Monoclinic In2TiS3 from first principles

This crystal was derived from In2HfSe3 (P21/m; itself a constructed crystal) by replacing Hf by Ti, then replacing Se by S.

We optimised the atoms and lattice with plane-wave r2SCAN+rVV10 in VASP, keeping the symmetry.

Computing times, on virtual CPUs of a shared Intel Xeon server
Method | k-points | One run
r2SCAN+rVV10 (VASP) | 4×7×3 | 3.8 min on 6 CPUs
TM (VASP) | 4×7×3 | 36 min on 2 CPUs
HSE06 (VASP) | 2×4×2 | 6 min on 16 CPUs
One run is the wall time to compute the 12-atom cell from scratch, at fixed geometry with those k-points, plus any analysis of its bands, orbitals and charges, which differs between methods.

The cell's proportions changed by 36% as it relaxed. The formation energy's elemental references include the S8 molecule.

Monoclinic, P21/m (No. 11), with a = 8.514 Å, b = 3.550 Å, c = 8.764 Å, β = 100.3°
S 2e (0.662, 1/4, 0.161), 2e (0.328, 1/4, 0.500), 2e (0, 3/4, 0.329)
In 2e (0.179, 1/4, 0.993), 2e (0.429, 3/4, 0.258)
Ti 2e (0.833, 1/4, 0.411)

Ti has 6 S at 2.40 to 2.46 Å.

Property | r2SCAN+rVV10
Formation energy (eV/atom) | −1.018
Volume per atom (Å³) | 21.72

It has no band gap in r2SCAN+rVV10. The hybrid r2SCAN50 in the program VASP has no result, as it ends with partly filled bands, in which exact exchange at long range can trap a run.